Relaxed structures from a DFT study of the N vacancy at the threading edge (a-type) dislocation in GaN (P63mc)

They can include metastable forms and reference structures, such as a clean host or a free molecule. Learned potentials proposed many of the starting structures, and made any amorphous part.

The defect in the dipole's cell (Ga340N339, net moment 1 μB), relaxed in r2SCAN:
679
Lattice="27.1054 0 -0.0001 1.511 27.6512 -0.0001 0 0 10.3674" pbc="T T T"
Ga 26.249 1.759 -0.001
Ga 2.558 1.941 -0.001
Ga 4.122 4.738 0
Ga 7.87 4.752 0
Ga 17.974 9.812 0
Ga 21.071 9.783 0
Ga 14.91 9.941 -0.001
Ga 24.158 9.862 0
Ga 27.191 10.047 0
Ga 11.894 10.125 -0.001
Ga 19.517 12.56 0
Ga 22.568 12.591 0
Ga 25.586 12.767 0
Ga 18.039 15.429 0.002
Ga 24.024 15.469 0.003
Ga 26.979 15.77 -0.001
Ga 12.07 15.858 0
Ga 2.894 15.973 0.001
Ga 9.041 16.011 0.001
Ga 5.966 16.054 0.001
Ga 22.442 18.135 0.008
Ga 13.671 18.603 0
Ga 1.282 18.687 0.003
Ga 10.609 18.746 0.002
Ga 4.381 18.797 0.002
Ga 7.502 18.815 0.002
Ga 15.49 21.293 0.004
Ga 26.593 21.355 0.006
Ga 2.689 21.498 0.001
Ga 9.108 21.545 0
Ga 12.305 21.451 -0.001
Ga 5.901 21.562 0
Ga 21.054 23.64 0.011
Ga 17.53 23.848 0.006
Ga 24.574 23.929 0.007
Ga 14.135 24.08 -0.001
Ga 27.97 24.118 0.002
Ga 4.207 24.253 0
Ga 7.509 24.291 -0.001
Ga 15.951 26.642 0
Ga 26.149 26.673 0.002
Ga 12.556 26.839 0
Ga 2.451 26.853 0.001
N 17.976 9.82 1.945
N 21.075 9.787 1.944
N 24.165 9.867 1.944
N 14.906 9.954 1.946
N 11.877 10.141 1.944
N 27.208 10.057 1.943
N 3.033 10.377 1.924
N 8.942 10.415 1.924
N 5.987 10.649 1.9
N 19.523 12.572 1.935
N 22.567 12.597 1.935
N 16.501 12.71 1.94
N 25.578 12.78 1.94
N 13.505 12.912 1.943
N 1.433 13.069 1.937
N 10.53 13.132 1.938
N 4.436 13.293 1.929
N 7.524 13.312 1.93
N 21.029 15.316 1.916
N 18.043 15.443 1.935
N 24.021 15.479 1.935
N 15.075 15.681 1.941
N 26.972 15.786 1.941
N 12.082 15.877 1.942
N 2.885 15.991 1.94
N 9.054 16.029 1.94
N 5.967 16.068 1.94
N 19.569 18.145 1.87
N 22.486 18.133 1.922
N 16.677 18.437 1.938
N 25.368 18.504 1.937
N 13.673 18.619 1.943
N 1.29 18.7 1.944
N 4.384 18.803 1.946
N 7.507 18.822 1.946
N 10.615 18.757 1.945
N 18.566 21.124 1.884
N 23.507 21.184 1.94
N 19.522 1.525 1.963
N 16.198 1.58 1.964
N 22.857 1.572 1.964
N 12.825 1.739 1.964
N 26.252 1.731 1.964
N 2.563 1.916 1.967
N 9.427 1.924 1.967
N 5.998 2.09 1.973
N 17.884 4.276 1.959
N 21.164 4.264 1.959
N 24.47 4.337 1.96
N 14.592 4.367 1.96
N 0.73 4.499 1.963
N 11.248 4.53 1.963
N 4.169 4.71 1.971
N 7.822 4.725 1.972
N 19.524 7.012 1.953
N 22.731 7.035 1.953
N 16.325 7.074 1.953
N 25.951 7.149 1.954
N 13.124 7.209 1.955
N 2.091 7.363 1.952
N 9.894 7.408 1.952
N 5.211 7.796 1.951
N 6.78 7.805 1.951
N 15.471 21.297 1.958
N 12.303 21.449 1.953
N 26.61 21.352 1.96
N 2.695 21.491 1.954
N 9.11 21.54 1.953
N 5.904 21.556 1.954
N 21.036 23.618 1.984
N 17.514 23.865 1.969
N 24.577 23.906 1.971
N 14.132 24.061 1.96
N 27.971 24.092 1.962
N 4.207 24.231 1.961
N 10.807 24.214 1.96
N 7.51 24.274 1.96
N 19.354 26.447 1.97
N 22.716 26.451 1.97
N 15.947 26.625 1.965
N 26.148 26.641 1.966
N 2.45 26.822 1.964
N 12.557 26.813 1.963
N 5.836 26.974 1.966
N 9.183 26.971 1.966
Ga 19.922 19.956 2.482
Ga 22.159 19.97 2.455
Ga 17.854 0.661 2.59
Ga 21.193 0.664 2.59
Ga 14.478 0.816 2.591
Ga 24.588 0.827 2.593
Ga 0.891 1.007 2.594
Ga 11.089 1.002 2.592
Ga 4.311 1.176 2.591
Ga 7.683 1.175 2.59
Ga 16.221 3.431 2.59
Ga 19.521 3.375 2.591
Ga 22.829 3.421 2.59
Ga 12.887 3.582 2.591
Ga 26.185 3.569 2.592
Ga 2.483 3.755 2.596
Ga 9.503 3.768 2.595
Ga 5.997 3.969 2.596
Ga 17.91 6.12 2.591
Ga 21.134 6.107 2.591
Ga 14.689 6.213 2.59
Ga 24.371 6.179 2.591
Ga 0.526 6.336 2.59
Ga 11.452 6.373 2.59
Ga 3.817 6.533 2.592
Ga 8.176 6.552 2.592
Ga 16.402 8.916 2.593
Ga 19.519 8.851 2.593
Ga 22.647 8.874 2.593
Ga 25.752 8.986 2.594
Ga 13.324 9.054 2.594
Ga 1.697 9.189 2.596
Ga 10.291 9.242 2.595
Ga 4.609 9.553 2.589
Ga 7.376 9.568 2.588
Ga 21.054 11.617 2.591
Ga 17.978 11.653 2.592
Ga 24.125 11.7 2.592
Ga 14.944 11.798 2.592
Ga 27.148 11.899 2.592
Ga 11.943 11.992 2.591
Ga 3.004 12.198 2.591
Ga 8.97 12.236 2.591
Ga 5.985 12.405 2.591
Ga 19.509 14.389 2.587
Ga 22.567 14.415 2.586
Ga 16.496 14.543 2.589
Ga 25.58 14.612 2.592
Ga 13.517 14.76 2.59
Ga 1.435 14.901 2.591
Ga 10.524 14.964 2.591
Ga 4.444 15.097 2.594
Ga 7.503 15.117 2.593
Ga 21.024 17.115 2.562
Ga 18.062 17.267 2.574
Ga 24.017 17.299 2.587
Ga 15.117 17.526 2.589
Ga 26.939 17.624 2.59
Ga 12.105 17.714 2.591
Ga 2.863 17.814 2.594
Ga 5.951 17.889 2.593
Ga 9.046 17.853 2.592
Ga 16.968 20.257 2.587
Ga 25.11 20.318 2.597
Ga 13.841 20.449 2.589
Ga 1.137 20.522 2.594
Ga 4.316 20.63 2.592
Ga 10.683 20.587 2.59
Ga 7.504 20.65 2.591
Ga 19.159 22.88 2.571
Ga 22.928 22.928 2.593
Ga 15.755 23.115 2.585
Ga 26.335 23.165 2.588
Ga 2.573 23.318 2.589
Ga 12.429 23.279 2.587
Ga 5.869 23.389 2.59
Ga 9.144 23.374 2.589
Ga 21.035 25.527 2.586
Ga 17.605 25.701 2.589
Ga 24.481 25.733 2.594
Ga 14.208 25.893 2.59
Ga 27.894 25.92 2.593
Ga 4.173 26.069 2.591
Ga 7.509 26.116 2.59
Ga 10.838 26.054 2.59
N 17.914 6.124 4.545
N 21.127 6.113 4.545
N 14.713 6.212 4.544
N 24.346 6.183 4.543
N 0.445 6.327 4.54
N 11.536 6.36 4.541
N 3.559 6.492 4.521
N 8.438 6.509 4.521
N 19.515 8.844 4.537
N 16.404 8.905 4.537
N 22.64 8.866 4.537
N 13.342 9.038 4.536
N 25.736 8.973 4.535
N 1.658 9.169 4.531
N 10.332 9.219 4.532
N 4.536 9.539 4.501
N 7.451 9.553 4.502
N 17.967 11.635 4.531
N 21.053 11.601 4.531
N 24.134 11.681 4.531
N 14.938 11.782 4.534
N 27.153 11.885 4.533
N 11.94 11.973 4.535
N 3 12.193 4.523
N 8.976 12.23 4.524
N 5.986 12.37 4.511
N 19.498 14.356 4.519
N 22.58 14.383 4.519
N 16.492 14.531 4.528
N 25.585 14.602 4.531
N 13.512 14.742 4.535
N 1.44 14.891 4.531
N 10.518 14.953 4.532
N 4.45 15.081 4.528
N 7.496 15.1 4.528
N 21.021 17.033 4.49
N 18.096 17.263 4.513
N 23.988 17.297 4.519
N 15.142 17.514 4.534
N 26.919 17.615 4.535
N 12.113 17.704 4.538
N 2.856 17.806 4.537
N 9.045 17.844 4.537
N 5.947 17.883 4.537
N 20.256 19.868 4.53
N 21.82 19.881 4.525
N 13.897 20.446 4.547
N 4.299 20.634 4.546
N 10.698 20.587 4.546
N 7.502 20.654 4.545
N 17.85 0.686 4.558
N 21.197 0.69 4.558
N 14.477 0.84 4.555
N 24.586 0.854 4.556
N 0.889 1.035 4.557
N 11.09 1.026 4.557
N 4.315 1.209 4.561
N 7.679 1.206 4.561
N 16.221 3.446 4.552
N 19.521 3.39 4.552
N 22.828 3.44 4.552
N 12.894 3.596 4.552
N 26.176 3.587 4.552
N 2.47 3.77 4.56
N 9.517 3.779 4.56
N 5.997 4.029 4.572
N 17.138 20.253 4.551
N 24.943 20.31 4.555
N 28.188 20.523 4.55
N 19.209 22.909 4.56
N 22.868 22.958 4.565
N 15.78 23.128 4.553
N 26.308 23.177 4.556
N 2.563 23.334 4.553
N 12.437 23.292 4.552
N 5.866 23.403 4.551
N 9.145 23.387 4.551
N 21.034 25.565 4.565
N 17.61 25.723 4.559
N 24.473 25.755 4.561
N 14.21 25.915 4.556
N 27.889 25.945 4.557
N 4.174 26.096 4.557
N 7.508 26.137 4.555
N 10.836 26.078 4.556
Ga 4.883 7.715 5.085
Ga 7.109 7.728 5.086
Ga 19.522 1.546 5.181
Ga 16.194 1.604 5.181
Ga 22.859 1.6 5.182
Ga 12.827 1.762 5.182
Ga 26.248 1.757 5.183
Ga 2.557 1.939 5.183
Ga 9.431 1.945 5.182
Ga 5.998 2.124 5.18
Ga 17.884 4.288 5.18
Ga 21.162 4.279 5.18
Ga 14.597 4.38 5.179
Ga 24.463 4.354 5.179
Ga 0.709 4.512 5.177
Ga 11.268 4.54 5.176
Ga 4.121 4.737 5.184
Ga 7.869 4.751 5.184
Ga 19.522 7.014 5.181
Ga 22.717 7.038 5.18
Ga 16.336 7.074 5.18
Ga 25.907 7.15 5.179
Ga 13.169 7.206 5.178
Ga 1.943 7.355 5.179
Ga 10.044 7.397 5.178
Ga 17.973 9.81 5.183
Ga 21.072 9.779 5.183
Ga 14.911 9.944 5.183
Ga 24.161 9.858 5.184
Ga 27.191 10.049 5.184
Ga 11.895 10.127 5.183
Ga 3.01 10.377 5.178
Ga 8.967 10.412 5.178
Ga 5.988 10.573 5.167
Ga 19.516 12.551 5.183
Ga 22.574 12.577 5.184
Ga 16.495 12.697 5.182
Ga 25.584 12.771 5.183
Ga 13.498 12.893 5.182
Ga 1.44 13.06 5.182
Ga 10.524 13.12 5.183
Ga 4.449 13.266 5.182
Ga 7.511 13.284 5.182
Ga 21.032 15.274 5.177
Ga 18.052 15.434 5.172
Ga 24.014 15.475 5.181
Ga 15.074 15.662 5.182
Ga 26.977 15.773 5.184
Ga 12.076 15.86 5.184
Ga 2.892 15.975 5.186
Ga 9.043 16.012 5.185
Ga 5.966 16.055 5.185
Ga 19.649 18.128 5.199
Ga 22.41 18.128 5.162
Ga 16.728 18.416 5.178
Ga 25.326 18.484 5.192
Ga 13.695 18.602 5.185
Ga 1.27 18.686 5.188
Ga 10.619 18.745 5.186
Ga 4.376 18.796 5.187
Ga 7.504 18.815 5.186
Ga 18.877 21.086 5.219
Ga 23.204 21.13 5.186
Ga 15.569 21.286 5.17
Ga 26.509 21.34 5.18
Ga 12.333 21.447 5.181
Ga 2.662 21.493 5.184
Ga 9.115 21.543 5.183
Ga 5.894 21.56 5.184
Ga 21.036 23.685 5.186
Ga 17.534 23.876 5.182
Ga 24.553 23.913 5.189
Ga 14.143 24.074 5.183
Ga 27.957 24.106 5.185
Ga 4.202 24.248 5.183
Ga 10.808 24.228 5.182
Ga 7.508 24.288 5.183
Ga 19.35 26.48 5.182
Ga 22.721 26.486 5.183
Ga 15.948 26.65 5.184
Ga 26.144 26.667 5.186
Ga 2.447 26.848 5.184
Ga 12.557 26.836 5.183
Ga 5.838 26.998 5.182
Ga 9.178 26.994 5.182
N 19.522 1.523 7.147
N 16.198 1.579 7.148
N 22.856 1.571 7.149
N 12.826 1.738 7.148
N 26.251 1.729 7.148
N 17.884 4.275 7.143
N 21.164 4.263 7.143
N 24.47 4.336 7.144
N 14.592 4.366 7.144
N 0.729 4.498 7.147
N 11.248 4.53 7.147
N 19.524 7.011 7.136
N 22.731 7.034 7.137
N 16.324 7.073 7.137
N 25.951 7.149 7.138
N 13.123 7.209 7.138
N 2.09 7.363 7.135
N 9.894 7.408 7.136
N 5.21 7.797 7.134
N 6.78 7.805 7.135
N 17.976 9.818 7.129
N 21.075 9.785 7.128
N 24.166 9.866 7.128
N 14.906 9.954 7.13
N 11.877 10.141 7.128
N 27.207 10.059 7.126
N 3.033 10.378 7.107
N 8.942 10.415 7.107
N 5.987 10.649 7.084
N 19.521 12.566 7.119
N 22.567 12.593 7.12
N 16.501 12.707 7.123
N 25.575 12.784 7.122
N 13.505 12.912 7.127
N 1.431 13.071 7.121
N 10.53 13.133 7.121
N 4.434 13.294 7.113
N 7.524 13.312 7.113
N 21.027 15.298 7.102
N 18.043 15.434 7.106
N 24.011 15.486 7.113
N 15.076 15.681 7.125
N 26.967 15.789 7.125
N 12.082 15.877 7.126
N 2.882 15.992 7.124
N 9.053 16.03 7.124
N 5.966 16.069 7.124
N 19.574 18.135 7.128
N 22.45 18.136 7.078
N 16.683 18.43 7.114
N 25.349 18.504 7.128
N 13.675 18.62 7.126
N 1.28 18.699 7.128
N 4.38 18.803 7.13
N 7.506 18.822 7.129
N 10.616 18.757 7.128
N 23.392 21.153 7.115
N 15.484 21.3 7.118
N 12.307 21.449 7.132
N 26.581 21.351 7.126
N 2.684 21.489 7.135
N 9.11 21.54 7.135
N 5.9 21.555 7.136
N 14.135 24.058 7.144
N 27.967 24.087 7.145
N 4.205 24.23 7.144
N 10.807 24.213 7.143
N 7.509 24.273 7.143
N 15.95 26.621 7.15
N 26.145 26.636 7.149
N 2.449 26.82 7.147
N 12.558 26.812 7.147
N 5.835 26.973 7.149
N 9.183 26.971 7.149
N 2.562 1.915 7.15
N 9.427 1.924 7.15
N 5.998 2.09 7.157
N 4.169 4.71 7.155
N 7.822 4.725 7.156
N 18.662 21.093 7.158
N 21.032 23.616 7.168
N 17.522 23.853 7.152
N 24.566 23.89 7.153
N 19.354 26.445 7.154
N 22.715 26.449 7.155
Ga 17.854 0.659 7.774
Ga 21.193 0.662 7.775
Ga 14.48 0.814 7.775
Ga 24.587 0.823 7.776
Ga 0.891 1.006 7.777
Ga 11.09 1.001 7.776
Ga 4.311 1.176 7.774
Ga 7.684 1.175 7.774
Ga 16.221 3.43 7.774
Ga 19.521 3.374 7.774
Ga 22.829 3.42 7.775
Ga 12.887 3.581 7.774
Ga 26.184 3.567 7.775
Ga 2.483 3.755 7.78
Ga 9.503 3.767 7.779
Ga 5.997 3.969 7.78
Ga 17.91 6.12 7.775
Ga 21.134 6.106 7.775
Ga 14.689 6.212 7.774
Ga 24.371 6.178 7.774
Ga 0.526 6.335 7.774
Ga 11.452 6.373 7.773
Ga 3.817 6.534 7.775
Ga 8.176 6.552 7.776
Ga 16.402 8.915 7.777
Ga 19.519 8.85 7.777
Ga 22.647 8.873 7.777
Ga 25.753 8.986 7.779
Ga 13.324 9.053 7.778
Ga 1.696 9.19 7.78
Ga 10.29 9.242 7.779
Ga 4.608 9.554 7.773
Ga 7.376 9.568 7.772
Ga 21.054 11.614 7.776
Ga 17.976 11.65 7.777
Ga 24.126 11.698 7.777
Ga 14.943 11.797 7.776
Ga 27.146 11.902 7.775
Ga 11.943 11.992 7.775
Ga 3.003 12.199 7.775
Ga 8.97 12.237 7.775
Ga 5.984 12.405 7.775
Ga 19.504 14.38 7.773
Ga 22.568 14.407 7.776
Ga 16.494 14.539 7.773
Ga 25.574 14.616 7.775
Ga 13.517 14.76 7.773
Ga 1.432 14.902 7.776
Ga 10.524 14.965 7.775
Ga 4.442 15.098 7.777
Ga 7.502 15.117 7.777
Ga 21.027 17.08 7.766
Ga 18.039 17.239 7.773
Ga 23.998 17.3 7.778
Ga 15.115 17.525 7.771
Ga 26.93 17.625 7.78
Ga 12.105 17.715 7.774
Ga 2.857 17.815 7.778
Ga 5.949 17.89 7.776
Ga 9.046 17.854 7.776
Ga 16.949 20.252 7.758
Ga 25.089 20.326 7.776
Ga 1.124 20.524 7.771
Ga 13.844 20.451 7.767
Ga 4.311 20.631 7.773
Ga 10.684 20.587 7.771
Ga 7.502 20.651 7.773
Ga 19.169 22.884 7.791
Ga 22.916 22.927 7.789
Ga 15.757 23.114 7.77
Ga 26.333 23.163 7.775
Ga 2.571 23.317 7.773
Ga 12.429 23.279 7.771
Ga 5.868 23.388 7.773
Ga 9.143 23.374 7.772
Ga 21.034 25.524 7.775
Ga 17.607 25.694 7.774
Ga 24.478 25.725 7.775
Ga 14.208 25.892 7.774
Ga 27.893 25.918 7.775
Ga 4.173 26.069 7.774
Ga 7.509 26.116 7.773
Ga 10.838 26.054 7.773
Ga 22.215 19.872 7.864
Ga 19.785 19.826 8.064
N 17.85 0.675 9.743
N 21.195 0.684 9.742
N 14.48 0.834 9.739
N 24.588 0.858 9.739
N 0.89 1.038 9.741
N 11.09 1.027 9.74
N 4.316 1.211 9.745
N 7.679 1.208 9.745
N 16.222 3.443 9.736
N 19.52 3.387 9.736
N 22.827 3.439 9.736
N 12.896 3.595 9.736
N 26.176 3.589 9.736
N 2.47 3.771 9.744
N 9.517 3.779 9.743
N 17.914 6.123 9.728
N 21.127 6.112 9.728
N 14.714 6.211 9.727
N 24.345 6.183 9.727
N 0.444 6.328 9.724
N 11.537 6.359 9.724
N 3.559 6.492 9.704
N 8.438 6.509 9.705
N 19.516 8.845 9.721
N 16.405 8.905 9.721
N 22.639 8.868 9.721
N 13.341 9.037 9.72
N 25.734 8.975 9.719
N 1.659 9.168 9.715
N 10.332 9.217 9.716
N 4.536 9.538 9.685
N 7.451 9.552 9.685
N 17.969 11.638 9.716
N 21.052 11.606 9.715
N 24.127 11.688 9.716
N 14.936 11.778 9.718
N 27.154 11.881 9.716
N 11.938 11.97 9.718
N 3 12.192 9.706
N 8.975 12.229 9.707
N 5.986 12.368 9.695
N 19.495 14.37 9.705
N 22.564 14.406 9.708
N 16.484 14.523 9.712
N 25.591 14.592 9.712
N 13.504 14.736 9.718
N 1.443 14.888 9.715
N 10.514 14.951 9.716
N 4.451 15.08 9.711
N 7.495 15.099 9.712
N 20.994 17.105 9.683
N 18.037 17.237 9.697
N 24.01 17.27 9.702
N 15.104 17.5 9.715
N 26.936 17.609 9.72
N 12.097 17.7 9.72
N 2.864 17.803 9.72
N 9.039 17.843 9.72
N 5.948 17.881 9.72
N 22.226 19.866 9.717
N 16.955 20.237 9.71
N 25.107 20.33 9.723
N 13.844 20.447 9.726
N 1.136 20.525 9.727
N 4.315 20.634 9.727
N 10.681 20.587 9.727
N 7.502 20.653 9.727
N 15.764 23.125 9.739
N 26.332 23.189 9.742
N 2.572 23.339 9.737
N 12.43 23.295 9.736
N 5.869 23.405 9.734
N 9.143 23.389 9.734
N 17.614 25.7 9.743
N 24.481 25.765 9.741
N 14.208 25.918 9.738
N 27.895 25.954 9.739
N 4.177 26.1 9.74
N 7.509 26.139 9.738
N 10.834 26.08 9.739
N 5.998 4.03 9.756
N 19.204 22.83 9.757
N 22.913 22.965 9.754
N 21.033 25.536 9.753
Ga 4.883 7.715 10.269
Ga 7.109 7.727 10.27
Ga 19.57 18.217 10.312
Ga 18.716 20.952 10.303
Ga 19.521 1.542 10.365
Ga 16.196 1.6 10.365
Ga 22.858 1.598 10.366
Ga 12.828 1.76 10.365
Ga 9.431 1.946 10.366
Ga 5.998 2.125 10.363
Ga 17.884 4.287 10.364
Ga 21.161 4.278 10.364
Ga 14.598 4.379 10.362
Ga 24.463 4.354 10.363
Ga 0.709 4.513 10.361
Ga 11.269 4.539 10.36
Ga 19.522 7.015 10.364
Ga 22.717 7.04 10.364
Ga 16.337 7.074 10.364
Ga 13.17 7.205 10.361
Ga 25.906 7.151 10.362
Ga 1.943 7.354 10.362
Ga 10.044 7.396 10.362
Ga 3.01 10.376 10.362
Ga 8.967 10.411 10.362
Ga 5.988 10.573 10.35
Ga 16.492 12.693 10.366
Ga 13.496 12.89 10.366
Ga 1.44 13.058 10.366
Ga 10.523 13.119 10.366
Ga 4.449 13.265 10.366
Ga 7.511 13.283 10.366
Ga 21.016 15.318 10.364
Ga 15.064 15.654 10.365
Ga 16.675 18.404 10.365
Ga 25.342 18.489 10.362
Ga 23.399 21.148 10.362
Ga 10.804 24.232 10.366
Ga 19.352 26.465 10.366
Ga 22.721 26.477 10.366
Ga 5.839 27.001 10.366
Ga 9.178 26.996 10.366
